Relaxed crystal structures

PrRu3B2 (P6/mmm), relaxed in PBE:
{"group": "P6/mmm", "cell": {"a": 5.583, "c": 3.042}, "sites": [["Pr", "1a", 0, 0, 0], ["Ru", "3g", 0.5, 0, 0.5], ["B", "2c", "1/3", "2/3", 0]]}

PrRu2Si2 (I4/mmm), relaxed in PBE:
{"group": "I4/mmm", "cell": {"a": 4.219, "c": 9.921}, "sites": [["Pr", "2a", 0, 0, 0], ["Ru", "4d", 0, 0.5, 0.25], ["Si", "4e", 0, 0, 0.3632]]}

PrRu2Ge2 (I4/mmm), relaxed in PBE:
{"group": "I4/mmm", "cell": {"a": 4.303, "c": 10.141}, "sites": [["Pr", "2a", 0, 0, 0], ["Ru", "4d", 0, 0.5, 0.25], ["Ge", "4e", 0, 0, 0.3661]]}

PrRu2B2 (Fddd), relaxed in PBE:
{"group": "Fddd", "origin": 2, "cell": {"a": 6.524, "b": 9.199, "c": 10.05}, "sites": [["Pr", "8a", 0.125, 0.125, 0.125], ["Ru", "16g", 0.125, 0.125, 0.4887], ["B", "16f", 0.125, 0.444, 0.125]]}

PrRu2Al2B (P4/mmm), relaxed in PBE:
{"group": "P4/mmm", "cell": {"a": 4.216, "c": 5.628}, "sites": [["Pr", "1a", 0, 0, 0], ["Ru", "2e", 0, 0.5, 0.5], ["Al", "2h", 0.5, 0.5, 0.2438], ["B", "1b", 0, 0, 0.5]]}

PrRuSi (P4/nmm), relaxed in PBE:
{"group": "P4/nmm", "origin": 2, "cell": {"a": 4.228, "c": 7.094}, "sites": [["Pr", "2c", 0.25, 0.25, 0.6794], ["Ru", "2a", 0.75, 0.25, 0], ["Si", "2c", 0.25, 0.25, 0.1689]]}

PrRu2Zn2B (P4/mmm), relaxed in PBE:
{"group": "P4/mmm", "cell": {"a": 4.21, "c": 5.539}, "sites": [["Pr", "1a", 0, 0, 0], ["Ru", "2e", 0, 0.5, 0.5], ["Zn", "2h", 0.5, 0.5, 0.2311], ["B", "1b", 0, 0, 0.5]]}

PrRu2Be3 (P6/mmm), relaxed in PBE:
{"group": "P6/mmm", "cell": {"a": 5.248, "c": 3.614}, "sites": [["Pr", "1a", 0, 0, 0], ["Be", "3g", 0.5, 0, 0.5], ["Ru", "2c", "1/3", "2/3", 0]]}

ScRu2Be3 (P6/mmm), relaxed in PBE:
{"group": "P6/mmm", "cell": {"a": 4.851, "c": 3.765}, "sites": [["Sc", "1a", 0, 0, 0], ["Be", "3g", 0.5, 0, 0.5], ["Ru", "2c", "1/3", "2/3", 0]]}

PrRuSi2 (P21/m), relaxed in PBE:
{"group": "P2_1/m", "cell": {"a": 4.523, "b": 4.088, "c": 8.344, "beta": 101.93}, "sites": [["Pr", "2e", 0.4156, 0.25, 0.8], ["Ru", "2e", 0.121, 0.25, 0.3883], ["Si", "2e", 0.0355, 0.25, 0.0917], ["Si", "2e", 0.6679, 0.25, 0.4909]]}

PrRu2Ga2B (P4/mmm), relaxed in PBE:
{"group": "P4/mmm", "cell": {"a": 4.204, "c": 5.605}, "sites": [["Pr", "1a", 0, 0, 0], ["Ru", "2e", 0, 0.5, 0.5], ["Ga", "2h", 0.5, 0.5, 0.2326], ["B", "1b", 0, 0, 0.5]]}

RuGa (Pm-3m), relaxed in PBE:
{"group": "Pm-3m", "cell": {"a": 3.028}, "sites": [["Ru", "1a", 0, 0, 0], ["Ga", "1b", 0.5, 0.5, 0.5]]}

PrRu2In2B (P4/mmm), relaxed in PBE:
{"group": "P4/mmm", "cell": {"a": 4.308, "c": 6.068}, "sites": [["Pr", "1a", 0, 0, 0], ["Ru", "2e", 0, 0.5, 0.5], ["In", "2h", 0.5, 0.5, 0.2312], ["B", "1b", 0, 0, 0.5]]}

PrRu3Si2 (P6/mmm), relaxed in PBE:
{"group": "P6/mmm", "cell": {"a": 5.65, "c": 3.63}, "sites": [["Pr", "1a", 0, 0, 0], ["Ru", "3g", 0.5, 0, 0.5], ["Si", "2c", "1/3", "2/3", 0]]}
